Relaxed structures from a DFT study of atomic O adsorbed on fluorinated monoclinic HfO2(001), with 7.6 bridging F per nm²

They can include metastable forms and reference structures, such as a clean host or a free molecule. Learned potentials proposed many of the starting structures, and made any amorphous part.

A slab (F16Hf32O57), relaxed in r2SCAN+rVV10 with the first 28 atoms held:
105
Lattice="10.179 0 0 0 10.3684 0 0 0 27" pbc="T T F"
F 4.031 1.17 5
F 9.121 1.17 5
F 4.032 6.354 5
F 9.121 6.354 5
O 4.256 3.743 5.235
O 9.346 3.743 5.235
O 4.256 8.927 5.235
O 9.346 8.927 5.235
F 1.398 0.967 5.609
F 6.487 0.967 5.609
F 1.398 6.151 5.609
F 6.488 6.151 5.609
Hf 3.034 4.912 6.149
Hf 8.123 4.912 6.149
Hf 3.034 10.096 6.149
Hf 8.123 10.096 6.149
Hf 0.001 2.387 6.374
Hf 5.09 2.387 6.374
Hf 0.001 7.572 6.374
Hf 5.09 7.572 6.374
O 1.676 3.53 6.748
O 6.765 3.53 6.748
O 1.676 8.714 6.748
O 6.765 8.714 6.748
O 3.606 1.24 7.465
O 8.695 1.24 7.466
O 3.606 6.424 7.466
O 8.695 6.424 7.465
O 4.039 3.888 7.77
O 9.124 3.886 7.771
O 4.037 9.072 7.771
O 9.124 9.072 7.771
O 0.855 1.592 8.259
O 5.946 1.591 8.262
O 0.856 6.777 8.252
O 5.949 6.774 8.255
Hf 2.461 2.773 8.664
Hf 7.547 2.775 8.667
Hf 2.459 7.957 8.664
Hf 7.548 7.957 8.669
Hf 4.707 0.225 9.117
Hf 9.796 0.226 9.112
Hf 4.711 5.412 9.112
Hf 9.798 5.412 9.11
O 1.267 4.213 9.446
O 6.357 4.211 9.465
O 1.264 9.395 9.454
O 6.347 9.383 9.471
O 3.142 1.326 10.055
O 8.227 1.325 10.057
O 3.147 6.51 10.051
O 8.226 6.509 10.072
O 3.617 3.848 10.346
O 3.615 9.037 10.346
O 8.703 9.03 10.345
O 8.704 3.851 10.351
O 0.397 0.961 10.945
O 0.409 6.152 10.919
O 5.503 6.158 10.939
O 5.492 0.957 10.953
Hf 2.047 4.946 11.282
Hf 7.141 4.952 11.299
Hf 2.047 10.129 11.286
Hf 7.149 10.128 11.294
Hf 4.3 2.402 11.737
Hf 9.383 2.403 11.734
Hf 4.291 7.583 11.735
Hf 9.386 7.575 11.743
O 0.818 3.568 12.121
O 5.901 3.58 12.137
O 0.803 8.766 12.134
O 5.909 8.771 12.178
O 2.713 1.289 12.637
O 7.798 1.285 12.643
O 2.71 6.467 12.624
O 7.802 6.479 12.698
O 3.161 3.933 12.926
O 8.242 3.937 12.93
O 3.142 9.117 12.922
O 8.264 9.116 12.931
O 0.047 6.745 13.577
O 5.044 6.84 13.609
O 5.078 1.645 13.669
O 10.17 1.648 13.651
Hf 1.673 2.781 14.01
Hf 6.752 2.799 14.032
Hf 1.648 7.956 14.006
Hf 6.733 7.993 14.016
Hf 3.696 0.271 14.258
Hf 8.796 0.288 14.26
Hf 8.823 5.444 14.288
Hf 3.715 5.463 14.252
F 0.27 4.222 14.738
F 5.365 4.218 14.786
F 0.17 9.318 14.787
F 5.236 9.32 14.779
O 2.498 1.458 15.187
O 7.635 1.514 15.19
O 7.006 6.35 15.239
O 2.511 6.642 15.176
O 8.294 7.086 15.349
F 2.704 4.02 15.387
F 7.883 4.003 15.43
F 2.622 9.227 15.378
F 7.568 9.377 15.364
